Relaxed surfaces of Pt4GaAg4 (C2/m)

Miller indices refer to the conventional cell with roughly a = 9.7 Å, b = 5.6 Å, c = 11.8 Å, beta = 114.1°. A slab's termination, or an adsorbate's site, needn't be the most stable one. Unless it was free, the lattice is the bulk crystal's, which may come from another functional.

A (001) slab (8 Ag, 2 Ga and 8 Pt atoms), relaxed in RPBE with the first 10 atoms held:
18
Lattice="5.7446 0 0 2.8705 4.9761 0 0 0 23.1574" pbc="T T F"
Ag 4.337 2.505 5.89
Pt 0.03 0.018 5.996
Pt 2.898 0.019 5.992
Pt 1.464 2.501 5.992
Ga 1.461 0.844 7.925
Ga 7.206 4.162 7.908
Ag 4.316 2.493 9.664
Pt 0.007 0.004 9.912
Pt 7.184 2.511 9.885
Pt 5.764 4.968 9.885
Pt 7.185 4.15 12.24
Ag 2.893 1.671 12.272
Ag 5.758 1.658 12.267
Ag 4.313 4.159 12.267
Pt 5.851 3.379 14.508
Ag 4.39 0.878 14.709
Ag 2.954 3.364 14.709
Ag 1.517 0.876 14.824

A (001) slab with O added as an adsorbate (8 Ag, 2 Ga, 1 O and 8 Pt atoms), relaxed in RPBE with the first 12 atoms held:
19
Lattice="5.7446 0 0 2.8705 4.9761 0 0 0 23.1574" pbc="T T F"
Ag 1.524 0.88 5.834
Ag 4.393 0.883 5.945
Ag 2.96 3.364 5.945
Pt 5.856 3.382 6.12
Ag 2.906 1.679 8.43
Ag 5.768 1.679 8.374
Pt 7.183 4.149 8.388
Ag 4.337 4.157 8.374
Pt 0.007 0.004 10.745
Pt 7.184 2.511 10.773
Pt 5.764 4.968 10.773
Ag 4.316 2.493 10.994
Ga 1.457 0.841 12.678
Ga 7.208 4.163 12.735
Ag 4.33 2.5 14.633
Pt 0.099 0.055 14.727
Pt 2.823 0.053 14.737
Pt 1.457 2.418 14.737
O 7.207 4.163 15.823

A (001) slab with O added as an adsorbate (8 Ag, 2 Ga, 1 O and 8 Pt atoms), relaxed in RPBE with the first 10 atoms held:
19
Lattice="5.7446 0 0 2.8705 4.9761 0 0 0 23.1574" pbc="T T F"
Ag 4.337 2.505 5.89
Pt 0.03 0.018 5.996
Pt 2.898 0.019 5.992
Pt 1.464 2.501 5.992
Ga 1.461 0.844 7.925
Ga 7.206 4.162 7.908
Ag 4.316 2.493 9.664
Pt 0.007 0.004 9.912
Pt 7.184 2.511 9.885
Pt 5.764 4.968 9.885
Ag 2.868 1.656 12.234
Ag 5.731 1.654 12.256
Ag 4.297 4.137 12.256
Pt 7.163 4.137 12.278
Pt 5.802 3.35 14.574
Ag 1.43 0.825 14.707
Ag 4.285 0.776 14.697
Ag 2.814 3.323 14.697
O 4.55 2.627 15.902

A (001) slab with O added as an adsorbate (8 Ag, 2 Ga, 1 O and 8 Pt atoms), relaxed in RPBE with the first 10 atoms held:
19
Lattice="5.7446 0 0 2.8705 4.9761 0 0 0 23.1574" pbc="T T F"
Ag 4.337 2.505 5.89
Pt 0.03 0.018 5.996
Pt 2.898 0.019 5.992
Pt 1.464 2.501 5.992
Ga 1.461 0.844 7.925
Ga 7.206 4.162 7.908
Ag 4.316 2.493 9.664
Pt 0.007 0.004 9.912
Pt 7.184 2.511 9.885
Pt 5.764 4.968 9.885
Pt 7.191 4.11 12.24
Ag 2.886 1.648 12.258
Ag 5.776 1.645 12.279
Ag 4.325 4.132 12.255
Ag 4.331 0.945 14.64
Pt 5.858 3.434 14.592
Ag 2.852 3.441 14.681
Ag 1.435 1.003 14.96
O 4.591 3.969 15.979

A (001) slab with OH added as an adsorbate (8 Ag, 2 Ga, 1 H, 1 O and 8 Pt atoms), relaxed in RPBE with the first 10 atoms held:
20
Lattice="5.7446 0 0 2.8705 4.9761 0 0 0 23.1574" pbc="T T F"
Ag 4.337 2.505 5.89
Pt 0.03 0.018 5.996
Pt 2.898 0.019 5.992
Pt 1.464 2.501 5.992
Ga 1.461 0.844 7.925
Ga 7.206 4.162 7.908
Ag 4.316 2.493 9.664
Pt 0.007 0.004 9.912
Pt 7.184 2.511 9.885
Pt 5.764 4.968 9.885
Ag 2.889 1.674 12.244
Ag 5.743 1.669 12.249
Pt 7.157 4.122 12.275
Ag 4.301 4.155 12.265
Ag 4.377 0.918 14.639
Pt 5.85 3.475 14.572
Ag 1.502 0.972 14.702
Ag 2.924 3.443 14.732
O 4.75 3.104 16.368
H 4.89 3.874 16.947

A (001) slab with OH added as an adsorbate (8 Ag, 2 Ga, 1 H, 1 O and 8 Pt atoms), relaxed in RPBE with the first 10 atoms held:
20
Lattice="5.7446 0 0 2.8705 4.9761 0 0 0 23.1574" pbc="T T F"
Ag 4.337 2.505 5.89
Pt 0.03 0.018 5.996
Pt 2.898 0.019 5.992
Pt 1.464 2.501 5.992
Ga 1.461 0.844 7.925
Ga 7.206 4.162 7.908
Ag 4.316 2.493 9.664
Pt 0.007 0.004 9.912
Pt 7.184 2.511 9.885
Pt 5.764 4.968 9.885
Ag 2.889 1.664 12.243
Ag 4.32 4.139 12.247
Ag 5.748 1.645 12.272
Pt 7.144 4.142 12.273
Ag 2.981 3.341 14.619
Pt 5.928 3.342 14.577
Ag 1.586 0.818 14.716
Ag 4.424 0.829 14.742
O 5.339 2.421 16.403
H 4.708 2.993 16.872
